Relaxed structures: amorphous Hf71Al22Mg7 oxide

A learned potential made each cell by melting and quenching, and DFT then relaxed it at 0 K.

A cell of the glass, with its volume free (Al8Hf25Mg2O64), relaxed in r2SCAN+rVV10:
99
Lattice="10.6209 0 0 0 10.6209 0 0 0 10.6209" pbc="T T T"
O 10.592 4.12 0.162
Hf 10.372 9.362 0.292
O 8.618 8.475 0.359
Hf 2.725 10.493 0.634
O 6.71 0.921 0.699
O 4.632 4.486 0.722
O 8.817 5.881 0.82
O 1.827 8.696 0.813
O 4.68 9.276 0.783
Hf 5.475 2.712 0.906
O 1.751 6.228 1.105
O 3.887 1.437 1.165
O 7.388 3.526 1.262
Hf 0.034 5.454 1.781
O 9.398 0.391 1.903
O 10.461 7.915 2.023
Hf 8.372 7.708 2.214
O 1.652 0.956 2.376
O 7.205 9.354 2.352
Hf 7.435 0.706 2.608
O 6.437 7.003 2.708
Hf 5.216 8.771 2.67
O 3.22 9.638 2.696
O 10.588 3.712 2.844
Hf 1.898 7.789 2.795
O 5.425 2.367 2.928
Mg 7.839 4.179 3.068
Hf 3.696 0.965 3.184
Hf 10.566 1.554 3.182
O 9.023 5.836 3.409
O 5.485 0.016 3.506
O 8.444 2.331 3.61
O 1.07 6.027 3.593
O 3.787 7.268 3.569
O 6.168 4.476 4.16
O 8.84 8.365 4.177
O 3.257 2.436 4.399
Al 5.012 3.161 4.523
O 10.337 0.046 4.622
Hf 5.847 6.398 4.563
O 1.644 8.668 4.643
O 7.669 0.319 4.735
Hf 0.26 4.56 4.784
O 0.603 2.526 4.95
Al 9.007 6.824 4.896
O 5.494 8.521 4.863
Al 8.879 9.742 5.303
O 5.892 1.961 5.548
O 3.726 10.47 5.542
O 9.047 4.092 5.596
Hf 8.024 2.312 5.687
O 7.494 6.452 5.712
Hf 3.468 8.153 5.68
Al 0.83 9.857 5.776
Hf 5.912 10.35 5.778
O 4.232 3.838 6.021
O 10.168 6.253 6.085
O 4.59 6.41 6.073
Hf 2.203 2.558 6.189
O 1.773 4.477 6.18
O 7.564 9.361 6.529
O 10.048 9.03 6.618
O 2.348 6.755 6.711
Al 3.388 5.282 6.764
O 1.269 0.709 6.86
O 9.101 1.351 7.005
O 7.1 3.645 7.034
O 1.894 9.014 7.093
Hf 8.265 5.293 7.267
O 4.603 9.018 7.383
Hf 0.599 7.381 7.531
O 3.523 1.858 7.602
Hf 5.314 2.825 7.564
Hf 3.153 10.52 7.573
O 6.129 0.861 7.68
Al 8.408 8.993 8.009
O 8.774 7.256 8.186
O 1.055 2.861 8.313
O 4.212 4.652 8.276
Hf 10.474 1.245 8.499
O 9.603 4.569 8.488
O 1.335 5.889 8.931
Al 0.605 4.335 9.128
O 6.909 9.433 9.09
O 9.256 10.212 9.09
O 7.168 5.176 9.193
Hf 7.295 0.816 9.396
O 0.549 8.144 9.445
O 6.012 2.624 9.518
Hf 5.05 8.729 9.519
O 3.624 10.31 9.464
O 8.899 2.128 9.615
O 3.634 7.144 9.658
Hf 5.04 5.576 9.827
Mg 7.975 6.966 9.948
O 0.957 0.34 10.143
Al 1.913 7.118 10.203
Hf 8.529 4.036 10.313
O 6.101 7.204 10.27

A cell of the glass, with its volume free (Al8Hf25Mg3O65), relaxed in r2SCAN+rVV10:
101
Lattice="10.6127 0 0 0 10.6127 0 0 0 10.6127" pbc="T T T"
O 10.466 8.888 0.245
Al 9.258 1.886 0.252
O 10.128 3.556 0.294
O 2.375 7.236 0.258
O 7.585 7.893 0.29
O 5.23 2.896 0.42
O 4.912 8.22 0.396
O 5.604 5.692 0.48
Hf 4.035 4.332 0.73
O 0.253 1.377 0.913
Hf 0.431 7.017 1.054
O 5.893 0.649 1.2
Hf 7.501 6.058 1.17
Hf 6.378 9.373 1.289
Hf 0.955 10.242 1.41
Hf 1.188 3.032 1.593
O 8.452 1.284 1.748
Hf 3.435 7.942 1.791
O 2.901 9.893 1.752
O 0.839 5.147 1.919
Hf 6.591 2.364 1.997
O 9.312 6.544 1.986
O 2.965 3.761 2.332
O 7.891 4.393 2.546
O 1.25 8.137 2.6
O 1.804 1.264 2.832
O 5.48 3.984 2.886
O 6.595 6.821 2.977
O 4.883 9.137 2.982
O 7.5 9.411 2.976
Hf 9.841 4.834 3.105
O 3.606 6.455 3.073
O 10.31 10.181 3.075
Al 8.533 0.257 3.199
O 4.528 1.656 3.178
O 10.519 2.931 3.291
Hf 3.456 0.122 3.553
O 7.051 1.416 3.741
Hf 3.846 3.334 4.07
Hf 6.582 5.145 4.177
Al 0.582 8.773 4.181
Hf 0.501 1.363 4.522
Hf 6.164 8.407 4.477
O 9.149 0.73 4.842
O 2.18 4.47 4.796
O 1.69 10.059 4.783
O 9.842 5.536 4.878
Hf 3.176 6.26 5.025
O 2.439 2.008 5.232
O 4.818 4.867 5.178
O 9.816 8.512 5.279
O 7.487 3.732 5.394
O 1.643 7.565 5.352
O 4.339 7.912 5.482
O 4.129 10.438 5.505
O 6.83 6.733 5.57
Hf 6.959 1.806 5.665
O 6.952 9.786 5.669
O 5.014 2.32 5.827
O 10.499 2.768 6.035
Mg 9.146 4.325 6.274
Mg 10.37 6.881 6.338
Al 3.613 1.308 6.426
Hf 8.846 9.91 6.354
Hf 2.859 9.038 6.53
Hf 1.658 3.747 6.665
O 3.017 5.452 7.036
O 10.546 0.242 7.138
O 8.102 1.115 7.149
Mg 4.801 4.012 7.292
Al 7.17 6.442 7.287
O 8.834 6.009 7.402
O 2.627 0.212 7.465
O 0.619 5.286 7.529
O 3.208 2.763 7.577
Al 9.743 1.818 7.782
O 1.152 8.259 7.853
O 8.746 3.43 8.08
O 6.135 5.267 8.182
O 3.659 7.814 8.226
O 8.965 8.918 8.198
O 6.073 2.726 8.294
O 6.552 7.746 8.324
O 0.671 2.799 8.428
Hf 2.078 6.52 8.638
Hf 0.137 9.752 8.915
Al 7.223 3.866 9.055
Hf 2.389 1.605 9.176
Hf 10.003 4.609 9.189
Al 7.658 8.677 9.306
O 4.172 0.887 9.442
O 9.573 0.907 9.384
Hf 5.037 6.875 9.426
O 3.588 5.386 9.571
Hf 5.992 1.312 9.762
O 0.326 6.258 9.807
O 6.889 10.1 9.89
O 8.133 5.156 10.032
O 1.621 10.542 9.985
O 7.582 2.614 10.481
O 2.482 3.082 10.576

A cell of the glass, with its volume free (Al8Hf26Mg2O66), relaxed in r2SCAN+rVV10:
102
Lattice="10.629 0 0 0 10.629 0 0 0 10.629" pbc="T T T"
O 4.947 6.356 0.09
Hf 1.317 4.967 0.236
O 2.997 0.415 0.403
Al 10.318 9.62 0.406
O 0.932 3.007 0.472
Hf 7.72 0.488 0.649
O 9.989 5.098 0.903
Al 10.236 1.865 0.954
O 9.837 7.998 1.092
O 1.471 9.175 1.197
O 5.706 3.929 1.264
O 3.121 4.47 1.329
Hf 5.656 7.883 1.297
O 9.577 0.186 1.547
O 1.723 6.556 1.535
O 6.933 9.485 1.633
Hf 4.077 2.682 1.964
Hf 2.793 10.462 2.379
O 7.247 1.353 2.496
O 9.921 2.696 2.535
Al 9.694 4.501 2.49
O 7.334 6.766 2.514
O 4.445 9.145 2.474
O 4.584 0.955 2.749
O 2.293 1.792 2.696
O 4.825 6.448 2.707
Hf 0.487 7.872 2.686
Hf 6.302 5.011 2.847
Hf 2.961 5.805 2.913
O 8.135 4.154 3.21
Hf 6.047 10.354 3.233
O 10.427 5.898 3.311
Al 8.434 2.23 3.537
O 4.844 3.658 3.64
O 1.231 9.774 3.591
O 1.934 4.442 3.93
O 2.042 7.25 4.057
O 9.657 8.428 4.178
O 6.516 8.764 4.434
Mg 1.93 2.562 4.499
Hf 7.945 7.289 4.499
O 8.998 0.76 4.553
O 6.716 5.512 4.874
O 7.404 2.729 5.038
Hf 10.514 10.087 5.083
O 6.014 0.504 5.158
Hf 0.527 5.318 5.221
O 3.497 1.727 5.355
Hf 5.276 2.609 5.39
O 9.834 3.611 5.432
O 3.594 9.514 5.366
Al 8.176 4.432 5.514
O 9.207 5.991 5.543
Al 2.645 7.922 5.62
O 0.876 1.23 5.819
O 4.32 7.208 5.969
Hf 7.797 0.871 6.256
O 4.677 4.244 6.293
Hf 5.444 9.052 6.261
O 1.449 3.842 6.383
O 1.339 9.095 6.389
O 1.526 6.567 6.479
O 7.183 7.544 6.455
Hf 2.771 0.324 6.623
Al 0.119 2.689 6.701
Hf 5.755 5.937 6.802
O 9.491 10.119 6.895
O 6.314 1.994 7.241
O 7.457 4.575 7.163
O 6.951 10.043 7.336
O 9.02 2.01 7.484
Mg 3.061 4.166 7.457
O 4.413 10.374 7.665
O 3.339 2.128 7.99
Hf 0.685 7.537 8.064
O 5.619 7.864 8.139
O 0.547 2.32 8.399
O 4.479 5.599 8.404
O 9.247 7.422 8.403
O 1.864 0.147 8.498
Hf 7.602 8.532 8.494
Hf 10.26 0.455 8.569
Hf 5.127 1.402 8.757
Hf 7.835 3.367 8.779
O 2.649 7.718 8.767
Al 4.359 7.276 9.243
O 5.946 3.31 9.25
O 2.564 4.214 9.42
O 0.442 9.034 9.421
O 0.425 6.108 9.451
Hf 2.108 1.996 9.729
O 8.801 10.027 9.716
O 8.085 4.974 9.771
O 6.218 0.433 10.025
Hf 2.463 9.407 10.007
Hf 4.593 4.461 10.183
Hf 9.089 6.549 10.342
O 7.322 7.677 10.304
O 0.468 0.685 10.446
O 8.764 2.131 10.404
O 4.322 8.673 10.445
O 4.054 2.432 10.534

A cell of the glass, with its volume free (Al8Hf25Mg3O65), relaxed in r2SCAN+rVV10:
101
Lattice="10.7003 0 0 0 10.7003 0 0 0 10.7003" pbc="T T T"
O 2.326 4.944 -0.001
Hf 0.611 6.533 0.089
O 2.573 2.071 0.208
O 0.98 10.199 0.211
Al 0.947 1.266 0.5
O 7.517 2.425 0.52
Hf 8.488 8.88 0.478
O 0.18 2.977 0.752
O 4.94 1.53 0.853
O 9.545 7.192 1.081
O 2.093 7.563 1.218
Hf 5.525 10.216 1.383
O 3.391 10.2 1.594
O 4.743 5.997 1.69
O 6.916 8.564 1.701
O 8.556 4.321 1.904
O 0.598 5.552 1.983
O 9.456 9.94 2.124
Hf 3.371 1.736 2.184
O 1.212 1.124 2.272
Al 0.813 3.767 2.282
Hf 6.896 2.663 2.421
O 6.714 0.626 2.526
O 2.503 3.505 2.699
Hf 9.299 5.994 2.806
Hf 5.609 7.301 2.925
Al 0.359 10.397 2.89
O 5.117 9.272 3.131
O 4.888 2.817 3.176
O 7.413 6.486 3.231
Hf 1.63 7.11 3.219
O 8.555 1.912 3.445
O 1.594 9.242 3.372
Al 3.363 9.558 3.381
O 10.542 3.835 3.74
Hf 8.263 10.609 3.713
O 10.504 7.326 3.885
O 3.499 7.735 3.924
O 3.625 0.588 3.959
O 7.208 3.833 4.226
O 10.241 0.132 4.407
Al 8.926 3.35 4.393
Hf 3.633 4.066 4.423
O 5.007 5.573 4.428
O 2.052 5.553 4.472
O 9.1 5.468 4.899
O 6 7.568 5.048
O 8.394 9.037 5.004
O 6.707 0.27 5.19
Hf 7.08 5.652 5.164
Hf 4.865 0.905 5.525
O 2.105 3.195 5.455
Hf 0.561 4.454 5.68
Mg 9.605 7.473 5.712
O 4.696 2.903 5.914
Hf 4.153 7.112 5.863
O 9.547 3.147 6.006
O 4.542 9.617 6.029
Al 0.093 10.482 5.996
O 1.756 0.224 6.196
Hf 6.784 9.073 6.197
O 2.584 8.169 6.567
O 3.709 5.364 6.704
O 0.336 6.177 6.735
O 7.908 7.139 6.77
O 10.59 8.956 6.928
Mg 2.213 2.037 6.985
O 6.577 4.862 6.981
Al 2.978 9.941 7.019
O 10.009 0.706 7.282
O 3.831 0.844 7.461
Al 9.851 2.435 7.569
O 0.7 3.381 7.625
O 5.447 7.738 7.629
Hf 4.887 3.995 7.675
Hf 1.148 7.585 7.827
O 6.8 10.209 7.859
Hf 7.013 6.294 8.446
O 3.154 3.148 8.565
O 2.043 9.586 8.576
O 5.766 2.45 8.815
Hf 0.001 10.259 8.923
O 8.842 2.6 8.95
O 5.157 5.445 9.217
Hf 5.808 9.099 9.162
O 0.689 1.483 9.385
O 2.339 7.151 9.469
O 10.642 8.086 9.494
Mg 7.554 1.194 9.562
Hf 4.18 1.607 9.567
Hf 1.374 3.517 9.618
O 7.923 5.222 9.743
O 7.376 7.905 9.66
O 10.602 4.949 9.795
O 4.217 10.316 9.77
O 9.1 10.431 9.979
O 6.772 10.282 10.53
Hf 8.868 3.795 10.617
Hf 3.935 6.157 10.628
Hf 2.666 9.12 10.558
O 4.572 8.123 10.678

A cell of the glass, with its volume free (Al8Hf26Mg2O66), relaxed in r2SCAN+rVV10:
102
Lattice="10.6908 0 0 0 10.6908 0 0 0 10.6908" pbc="T T T"
Al 0.838 5.603 0.139
O 2.514 9.481 0.171
O 2.888 2.09 0.528
Al 0.806 9.919 0.491
Hf 4.245 10.636 0.477
Hf 6.203 4.929 0.609
O 0.953 7.345 0.67
Hf 3.084 7.651 0.819
O 9.905 9.119 0.839
Hf 6.904 1.822 1.171
O 2.481 5.534 1.237
O 7.002 8.257 1.187
O 10.241 2.431 1.361
O 7.79 3.835 1.357
Hf 3.364 3.672 1.601
O 10.624 5.082 1.65
O 4.447 8.86 1.768
O 5.312 3.221 1.947
O 7.651 0.208 2.047
Hf 8.443 9.131 2.149
O 5.017 0.654 2.22
O 1.111 10.373 2.194
Mg 0.966 1.57 2.379
O 5.791 5.587 2.494
Hf 9.38 3.745 2.649
O 2.403 7.838 2.74
Hf 1.018 6.352 2.91
O 2.247 2.893 3.013
O 7.588 2.297 3.146
Mg 6.226 7.436 3.07
Al 4.652 9.914 3.209
O 8.2 7.588 3.417
Al 1.56 9.322 3.587
Hf 6.18 3.831 3.719
O 10.509 2.335 3.877
O 2.434 5.336 3.926
O 0.231 8.004 3.856
O 6.179 9.544 3.958
Hf 7.209 0.602 4.206
O 8.015 4.451 4.169
O 10.557 4.971 4.231
O 3.204 9.958 4.179
O 9.034 10.11 4.179
O 5.777 2.011 4.798
Hf 1.469 3.625 4.76
O 5.323 7.031 4.866
Hf 9.223 8.168 5.039
O 0.975 10.486 4.966
O 4.674 4.226 5.079
Hf 10.154 1.069 5.473
Hf 3.629 6.099 5.461
O 2.572 1.977 5.57
Al 2.678 0.108 5.704
O 8.23 1.255 5.829
O 8.271 6.498 5.821
Hf 9.145 4.694 5.853
O 2.418 7.587 5.978
Hf 4.444 2.495 6.217
O 10.645 3.025 6.227
O 4.344 0.329 6.43
O 2.028 4.722 6.417
O 7.82 8.929 6.394
Hf 6.452 7.282 6.577
O 10.339 8.382 6.779
O 7.979 3.805 7.223
O 4.648 6.184 7.235
O 2.037 10.132 7.349
O 10.271 0.535 7.536
O 10.121 5.344 7.509
Hf 1.519 8.228 7.597
O 5.586 1.986 7.893
O 3.861 3.767 7.881
Hf 0.865 3.889 7.933
O 5.691 8.556 7.921
Hf 9.009 9.61 7.904
O 7.401 0.167 8.227
O 7.143 6.418 8.247
Hf 5.355 10.507 8.154
O 1.836 2.136 8.418
Hf 7.524 2.242 8.441
Al 1.135 0.507 8.504
Hf 3.744 5.604 8.923
Hf 8.513 5.154 8.997
O 2.582 7.246 9.056
O 3.663 0.406 9.163
O 9.876 3.278 9.182
O 0.324 9.05 9.195
Hf 3.802 2.417 9.377
O 8.525 8.423 9.418
O 1.783 4.769 9.522
O 6.996 3.811 9.606
O 10.078 6.153 9.908
Hf 6.59 7.854 9.902
O 5.584 9.647 10.11
O 0.452 0.693 10.184
Al 10.102 7.885 10.24
O 8.254 1.534 10.306
Al 9.947 2 10.419
O 4.366 4.205 10.425
O 4.863 6.68 10.42
O 5.468 1.58 10.455
O 7.587 6.137 10.636

A cell of the glass, with its volume free (Al8Hf25Mg3O65), relaxed in r2SCAN+rVV10:
101
Lattice="10.555 0 0 0 10.555 0 0 0 10.555" pbc="T T T"
O 0.014 3.972 0.025
O 0.503 1.439 0.185
O 8.487 1.328 0.545
O 8.189 3.878 0.53
O 3.05 4.195 0.475
Hf 2.239 2.352 0.557
Hf 3.076 7.576 0.565
O 6.329 8.845 0.599
Hf 4.686 10.507 0.677
Al 4.656 4.898 0.758
O 9.37 6.599 0.961
O 9.095 9.194 1.147
O 6.829 6.387 1.17
O 1.553 9.086 1.281
Hf 9.835 2.707 1.527
Al 8.195 5.343 1.451
O 5.591 3.661 1.628
O 6.053 1.09 1.677
O 3.214 0.89 1.832
O 1.65 6.578 1.755
Hf 0.066 7.866 1.985
O 4.089 8.947 1.986
O 4.186 6.228 2.147
Hf 7.99 0.269 2.281
O 1.205 2.934 2.263
Hf 5.84 7.717 2.398
O 9.953 0.868 2.532
O 8.952 4.672 2.903
O 7.788 2.314 2.988
O 6.855 9.313 3.017
Al 2.685 6.126 3.142
Hf 2.43 9.915 3.088
Hf 5.496 2.497 3.27
O 7.123 6.597 3.641
O 10.118 7.054 3.719
O 0.55 9.363 3.751
Al 1.693 3.013 4.019
Al 8.77 6.094 3.992
O 2.525 7.671 4.032
O 3.663 2.724 4.085
O 2.074 4.814 4.081
O 8.339 0.089 4.332
O 1.792 1.1 4.254
O 10.306 2.668 4.521
Hf 10.323 0.553 4.569
O 5.462 0.894 4.633
Hf 8.436 3.373 4.608
O 6.274 3.731 4.641
O 5.373 8.186 4.644
O 3.345 9.846 4.889
Mg 0.765 7.717 5.042
Hf 6.623 9.808 5.019
O 4.384 5.99 5.207
O 8.411 5.268 5.453
Hf 3.536 1.236 5.623
Hf 6.435 6.488 5.594
Hf 3.64 8.003 5.83
O 7.651 8.129 5.914
O 1.919 3.173 6.002
Hf 2.944 4.929 6.08
O 7.735 2.433 6.261
Al 6.175 3.273 6.384
O 1.867 6.539 6.356
O 9.675 0.434 6.486
O 10.328 8.27 6.572
O 4.64 2.583 6.852
O 6.333 4.923 6.985
O 7.032 10.421 6.969
O 2.009 1.005 7.128
O 4.365 10.332 7.135
O 5.204 7.449 7.253
O 2.458 8.609 7.382
Hf 8.768 9.188 7.373
Al 1.175 2.539 7.499
Al 8.698 1.648 7.588
O 10.041 2.856 7.803
O 3.748 5.027 7.933
Hf 0.798 7.511 8.161
O 0.055 5.606 8.413
Hf 5.783 9.731 8.407
Hf 2.704 10.279 8.482
Hf 5.536 5.847 8.592
O 7.203 8.389 8.616
Mg 3.962 3.129 8.661
O 8.865 0.25 8.768
O 7.76 2.767 8.794
O 2.01 3.102 8.93
Hf 9.19 4.352 9.117
O 9.589 8.252 9.171
O 1.008 9.647 9.193
O 7.667 5.867 9.264
O 5.982 0.703 9.676
O 5.453 3.974 9.717
Mg 1.589 4.93 9.722
O 1.971 6.896 9.682
O 4.024 9.165 9.745
O 3.496 1.194 9.885
O 4.601 6.444 10.294
Hf 10.028 10.366 10.262
Hf 7.905 7.687 10.361
Hf 6.746 2.491 10.53
